Relaxed point defects in ZrW2O8 (P213)

Each is one defect in a periodic cell, named by the atoms that it adds and removes. Nearby atoms may have rearranged, and its site needn't be the most stable one. Unless it was free, the lattice is the bulk crystal's, which may come from another functional.

Rh in place of one Zr atom (O64RhW16Zr7, charge +3, atomic moments summing to 1.8 μB), loosely relaxed in r2SCAN:
88
Lattice="9.2094 9.2094 0 9.2094 0 -9.2094 0 9.2094 -9.2094" pbc="T T T"
O 16.626 16.724 -18.092
O 14.073 15.496 -16.687
O 12.018 13.334 -16.537
Zr 16.023 16.104 -16.159
Rh 11.503 11.504 -16.087
O 11.12 9.709 -15.691
O 13.327 11.126 -15.572
O 15.513 18.109 -15.625
O 8.754 7.434 -15.448
W 10.148 8.313 -14.759
O 11.078 12.065 -14.281
O 15.588 15.564 -14.245
O 9.338 9.655 -13.99
O 13.661 13.655 -13.972
O 15.501 10.925 -13.553
O 6.413 10.888 -13.511
O 10.86 7.481 -13.343
W 14.653 14.648 -12.981
W 10.644 12.359 -12.551
O 8.91 12.023 -12.245
O 18.089 12.024 -12.134
O 10.937 14.073 -12.112
O 13.386 15.579 -12.064
O 10.874 4.914 -12.022
O 15.566 13.38 -12.044
O 6.808 6.804 -11.61
Zr 16.09 11.469 -11.596
O 11.595 11.361 -11.503
Zr 7.019 11.498 -11.545
Zr 11.47 16.005 -11.537
Zr 11.5 6.884 -11.415
O 7.614 9.52 -11.124
O 3.004 8.76 -11.039
O 16.727 9.538 -11.012
O 12.061 8.764 -10.907
O 5.072 10.814 -10.945
O 14.227 11 -10.927
O 9.551 16.632 -10.905
O 9.521 7.294 -10.797
W 7.81 7.81 -10.606
W 3.595 10.193 -10.185
W 12.969 10.064 -9.999
O 7.415 2.947 -9.654
O 7.502 12.055 -9.652
O 12.013 6.167 -9.502
O 12.009 15.532 -9.529
O 9.443 13.952 -9.313
O 9.679 4.336 -9.14
O 13.954 9.118 -8.966
O 7.283 7.625 -8.898
O 12.01 11.04 -8.801
O 4.273 9.414 -8.707
O 2.705 11.055 -8.707
W 8.414 12.97 -8.356
W 8.338 3.628 -8.286
W 12.357 5.853 -7.77
W 3.185 6.074 -7.807
O 7.548 5.074 -7.586
O 4.909 6.423 -7.535
O 9.737 2.598 -7.36
O 9.623 12.02 -7.383
O 7.493 14.234 -7.423
O 12.049 13.597 -7.341
O 7.211 2.393 -6.987
O 6.909 11.591 -7.043
Zr 6.887 6.988 -6.922
Zr 11.561 11.562 -6.871
O 11.366 6.913 -6.821
O 2.206 7.191 -6.825
O 8.764 7.518 -6.353
O 6.158 8.91 -6.412
O 11.045 9.628 -6.405
O 13.599 11.097 -6.379
W 5.852 10.639 -6.055
W 6.072 1.411 -6.027
W 10.074 8.42 -5.451
O 6.423 6.274 -5.06
O 11.077 12.055 -4.827
O 4.444 4.446 -4.748
O 9.131 9.454 -4.46
O 11.007 7.495 -4.187
W 5.44 5.436 -3.766
W 1.387 3.198 -3.154
O 4.157 6.419 -2.913
O 6.279 4.145 -2.778
O 6.819 6.802 -2.407
O 2.369 2.216 -2.012
W 7.82 7.812 -1.4

Rh in place of one Zr atom (O64RhW16Zr7, charge -3, atomic moments summing to 2 μB), relaxed in r2SCAN:
88
Lattice="9.2094 9.2094 0 9.2094 0 -9.2094 0 9.2094 -9.2094" pbc="T T T"
O 16.588 16.689 -18.122
O 12.183 13.578 -16.68
O 14.14 15.691 -16.688
Rh 11.568 11.563 -16.072
Zr 16.091 16.144 -16.13
O 8.774 7.407 -15.625
O 10.887 9.557 -15.575
O 15.495 18.115 -15.617
O 13.545 10.938 -15.442
W 9.996 8.382 -14.637
O 15.639 15.593 -14.191
O 10.949 12.197 -14.047
O 13.713 13.67 -13.914
O 8.946 9.332 -13.634
O 6.354 10.942 -13.503
O 15.648 10.917 -13.454
O 11.007 7.484 -13.379
W 14.695 14.678 -12.936
W 10.591 12.426 -12.364
O 18.121 12.018 -12.153
O 10.931 4.937 -12.062
O 8.848 12.022 -12.071
O 15.622 13.446 -11.975
O 13.443 15.627 -12.022
O 10.911 14.154 -11.924
O 6.851 6.85 -11.586
Zr 11.509 6.897 -11.519
Zr 6.907 11.496 -11.536
Zr 16.166 11.504 -11.522
Zr 11.505 16.098 -11.484
O 11.634 11.371 -11.405
O 12.152 8.802 -11.09
O 2.807 8.783 -11.028
O 16.712 9.512 -11.022
O 7.56 9.572 -10.962
O 9.58 7.467 -10.859
O 5.047 11 -10.939
O 14.238 11.092 -10.941
O 9.522 16.602 -10.912
W 7.857 7.854 -10.578
W 12.96 10.097 -10.115
W 3.768 10.016 -10.042
O 7.484 2.805 -9.649
O 12.062 6.329 -9.598
O 7.331 12.115 -9.619
O 12.005 15.516 -9.516
O 9.421 4.782 -9.404
O 9.292 13.951 -9.273
O 13.961 9.123 -9.1
O 4.74 8.983 -9.045
O 7.454 7.565 -8.861
O 2.804 10.934 -8.906
O 11.955 10.914 -8.83
W 8.42 3.789 -8.393
W 8.28 12.934 -8.314
W 3.207 5.959 -7.81
W 12.418 6.048 -7.843
O 9.551 2.845 -7.452
O 4.93 6.341 -7.504
O 9.575 11.945 -7.489
O 12.123 13.429 -7.473
O 7.491 5.054 -7.419
O 7.414 14.206 -7.342
O 6.899 2.441 -7.038
O 7.001 11.593 -7.037
Zr 6.885 6.915 -6.932
Zr 11.485 11.496 -6.936
O 2.2 6.904 -6.762
O 11.339 7.023 -6.837
O 6.292 8.824 -6.355
O 10.957 9.598 -6.417
O 8.778 7.393 -6.294
O 13.431 10.98 -6.302
W 5.955 1.411 -6.011
W 6.017 10.576 -5.977
W 10.102 8.303 -5.46
O 6.428 6.288 -5.023
O 10.957 12.177 -5.018
O 4.435 4.426 -4.759
O 9.165 9.31 -4.416
O 11.072 7.396 -4.216
W 5.44 5.429 -3.78
W 1.411 3.223 -3.274
O 4.213 6.435 -2.912
O 6.322 4.205 -2.779
O 2.456 2.191 -2.355
O 6.81 6.8 -2.438
W 7.805 7.797 -1.412

Rh in place of one Zr atom (O64RhW16Zr7, charge -2, atomic moments summing to 1 μB), loosely relaxed in r2SCAN:
88
Lattice="9.2094 9.2094 0 9.2094 0 -9.2094 0 9.2094 -9.2094" pbc="T T T"
O 16.587 16.705 -18.118
O 12.174 13.526 -16.666
O 14.146 15.647 -16.707
Rh 11.544 11.545 -16.083
Zr 16.095 16.137 -16.129
O 8.778 7.421 -15.614
O 10.925 9.567 -15.624
O 15.489 18.105 -15.611
O 13.383 10.98 -15.486
W 10.023 8.401 -14.664
O 15.635 15.581 -14.197
O 10.969 12.159 -14.142
O 13.701 13.667 -13.925
O 8.992 9.392 -13.69
O 6.336 10.917 -13.486
O 15.535 10.913 -13.475
O 11.005 7.515 -13.377
W 14.683 14.673 -12.944
W 10.587 12.426 -12.454
O 18.102 12.022 -12.169
O 10.919 4.94 -12.078
O 8.843 12.041 -12.14
O 15.602 13.434 -11.977
O 10.907 14.156 -12.018
O 13.431 15.635 -12.044
O 6.838 6.839 -11.586
Zr 11.506 6.901 -11.516
O 11.609 11.394 -11.462
Zr 6.91 11.494 -11.528
Zr 16.153 11.506 -11.528
Zr 11.502 16.099 -11.484
O 2.806 8.783 -10.963
O 12.121 8.808 -11.044
O 16.71 9.519 -11.038
O 7.565 9.559 -10.992
O 9.562 7.428 -10.858
O 5.046 10.999 -10.891
O 14.233 11.095 -10.927
O 9.517 16.594 -10.912
W 7.845 7.842 -10.582
W 12.947 10.114 -10.094
W 3.747 10.042 -9.994
O 7.526 2.812 -9.635
O 12.048 6.299 -9.587
O 7.391 12.088 -9.613
O 12.017 15.482 -9.527
O 9.466 4.724 -9.387
O 9.349 13.935 -9.244
O 13.939 9.157 -9.062
O 4.715 9.018 -8.991
O 7.428 7.564 -8.863
O 2.795 10.971 -8.831
O 11.937 10.978 -8.847
W 8.488 3.744 -8.364
W 8.318 12.931 -8.303
W 3.219 5.965 -7.812
W 12.42 6.002 -7.837
O 4.953 6.319 -7.517
O 9.693 2.803 -7.446
O 7.573 5.041 -7.423
O 9.558 11.934 -7.416
O 12.1 13.453 -7.431
O 7.429 14.196 -7.346
O 7.014 2.412 -6.996
O 6.897 11.568 -7.017
Zr 6.897 6.913 -6.928
Zr 11.508 11.507 -6.92
O 2.223 6.942 -6.781
O 11.362 6.983 -6.827
O 6.203 8.838 -6.356
O 11.002 9.589 -6.443
O 13.484 11.023 -6.353
O 8.78 7.43 -6.313
W 5.99 1.408 -6.01
W 5.872 10.582 -5.99
W 10.107 8.338 -5.468
O 6.441 6.291 -5.024
O 11.012 12.117 -4.971
O 4.447 4.439 -4.764
O 9.163 9.367 -4.459
O 11.065 7.456 -4.201
W 5.445 5.435 -3.775
W 1.406 3.215 -3.25
O 4.207 6.432 -2.908
O 6.312 4.197 -2.776
O 6.804 6.8 -2.425
O 2.425 2.207 -2.27
W 7.802 7.804 -1.411

Rh in place of one Zr atom (O64RhW16Zr7, atomic moments summing to 1 μB), loosely relaxed in r2SCAN:
88
Lattice="9.2094 9.2094 0 9.2094 0 -9.2094 0 9.2094 -9.2094" pbc="T T T"
O 16.599 16.716 -18.102
O 14.12 15.526 -16.71
O 12.087 13.358 -16.621
Rh 11.519 11.52 -16.117
Zr 16.083 16.136 -16.132
O 11.027 9.693 -15.687
O 8.79 7.5 -15.564
O 15.474 18.092 -15.608
O 13.372 11.002 -15.523
W 10.084 8.462 -14.713
O 11.006 12.112 -14.293
O 15.629 15.57 -14.214
O 13.67 13.683 -13.953
O 9.119 9.521 -13.767
O 6.341 10.898 -13.474
O 15.53 10.914 -13.501
O 10.974 7.563 -13.396
W 14.665 14.669 -12.961
W 10.597 12.414 -12.565
O 8.87 12.05 -12.207
O 18.091 12.027 -12.154
O 10.893 4.95 -12.078
O 10.915 14.126 -12.116
O 13.41 15.629 -12.057
O 15.565 13.413 -12.002
O 6.818 6.825 -11.594
O 11.582 11.396 -11.552
Zr 11.493 6.901 -11.501
Zr 6.922 11.497 -11.527
Zr 16.134 11.496 -11.54
Zr 11.496 16.095 -11.498
O 12.08 8.796 -10.986
O 7.555 9.545 -11.032
O 16.709 9.519 -11.035
O 9.541 7.393 -10.863
O 2.843 8.8 -10.938
O 14.217 11.059 -10.932
O 9.521 16.594 -10.92
O 5.023 10.97 -10.847
W 7.824 7.828 -10.591
W 12.949 10.097 -10.052
W 3.699 10.083 -9.963
O 7.497 2.842 -9.633
O 7.426 12.083 -9.63
O 12.045 6.221 -9.549
O 12.02 15.484 -9.539
O 9.518 4.648 -9.325
O 9.387 13.935 -9.279
O 13.93 9.143 -9.016
O 7.389 7.562 -8.874
O 4.625 9.094 -8.909
O 11.952 11.026 -8.849
O 2.691 10.999 -8.733
W 8.468 3.706 -8.345
W 8.355 12.95 -8.325
W 12.405 5.87 -7.821
W 3.206 6.008 -7.812
O 4.944 6.342 -7.525
O 9.645 2.697 -7.399
O 7.58 5.028 -7.439
O 9.571 11.96 -7.405
O 12.054 13.517 -7.377
O 7.48 14.225 -7.364
O 7.018 2.399 -6.984
O 6.9 11.583 -7.022
Zr 6.901 6.912 -6.923
Zr 11.517 11.53 -6.897
O 11.395 6.887 -6.832
O 2.235 7.072 -6.824
O 11.007 9.578 -6.473
O 6.221 8.863 -6.378
O 8.792 7.437 -6.327
O 13.488 11.033 -6.347
W 5.985 1.399 -6.001
W 5.878 10.594 -6.011
W 10.092 8.373 -5.466
O 6.428 6.301 -5.023
O 11.041 12.063 -4.909
O 4.442 4.451 -4.759
O 9.147 9.407 -4.475
O 11.06 7.489 -4.201
W 5.436 5.441 -3.768
W 1.399 3.212 -3.207
O 4.18 6.433 -2.906
O 6.295 4.181 -2.776
O 6.795 6.796 -2.403
O 2.39 2.242 -2.145
W 7.803 7.803 -1.404

Rh in place of one Zr atom (O64RhW16Zr7, charge +2, atomic moments summing to 2.7 μB), loosely relaxed in r2SCAN:
88
Lattice="9.2094 9.2094 0 9.2094 0 -9.2094 0 9.2094 -9.2094" pbc="T T T"
O 16.617 16.726 -18.089
O 14.092 15.49 -16.695
O 12.048 13.32 -16.561
Rh 11.493 11.493 -16.137
Zr 16.051 16.114 -16.146
O 11.093 9.695 -15.755
O 13.321 11.069 -15.581
O 15.49 18.089 -15.608
O 8.776 7.466 -15.489
W 10.13 8.39 -14.749
O 11.066 12.05 -14.31
O 15.608 15.555 -14.235
O 13.661 13.661 -13.967
O 9.264 9.622 -13.903
O 6.39 10.891 -13.496
O 15.491 10.926 -13.535
O 10.916 7.525 -13.38
W 14.654 14.654 -12.975
W 10.624 12.378 -12.57
O 8.899 12.036 -12.231
O 18.087 12.024 -12.143
O 10.933 14.09 -12.136
O 13.393 15.606 -12.073
O 10.891 4.923 -12.028
O 15.555 13.393 -12.022
O 6.807 6.811 -11.608
Zr 16.114 11.483 -11.576
Zr 11.497 6.886 -11.456
O 11.592 11.379 -11.536
Zr 6.963 11.497 -11.535
Zr 11.483 16.05 -11.515
O 7.58 9.528 -11.086
O 2.933 8.773 -10.956
O 16.725 9.539 -11.013
O 12.065 8.776 -10.939
O 5.039 10.914 -10.894
O 14.23 11.018 -10.92
O 9.539 16.615 -10.906
O 9.527 7.333 -10.839
W 7.813 7.814 -10.605
W 3.667 10.129 -10.031
W 12.962 10.072 -10.015
O 7.474 2.926 -9.646
O 7.477 12.063 -9.642
O 12.037 6.191 -9.518
O 12.021 15.493 -9.538
O 9.43 13.943 -9.306
O 9.627 4.519 -9.163
O 13.94 9.116 -8.982
O 7.335 7.582 -8.89
O 4.51 9.265 -8.795
O 11.986 11.032 -8.819
O 2.663 11.096 -8.727
W 8.4 3.671 -8.294
W 8.402 12.963 -8.349
W 12.379 5.851 -7.794
W 3.196 6.044 -7.809
O 7.535 5.039 -7.501
O 4.927 6.387 -7.53
O 9.602 11.991 -7.39
O 7.494 14.229 -7.404
O 9.689 2.663 -7.323
O 12.049 13.564 -7.347
O 7.14 2.371 -6.994
O 6.89 11.589 -7.032
Zr 6.889 6.958 -6.922
Zr 11.547 11.548 -6.872
O 11.386 6.889 -6.826
O 2.224 7.149 -6.837
O 8.778 7.48 -6.351
O 6.189 8.896 -6.383
O 11.029 9.603 -6.43
O 13.56 11.073 -6.371
W 6.041 1.4 -6.017
W 5.851 10.62 -6.039
W 10.072 8.406 -5.454
O 6.432 6.295 -5.04
O 11.073 12.051 -4.857
O 4.453 4.454 -4.755
O 9.117 9.436 -4.473
O 11.018 7.497 -4.189
W 5.443 5.443 -3.765
W 1.399 3.193 -3.167
O 4.168 6.432 -2.914
O 6.294 4.169 -2.776
O 6.807 6.811 -2.398
O 2.366 2.213 -2.063
W 7.815 7.815 -1.395
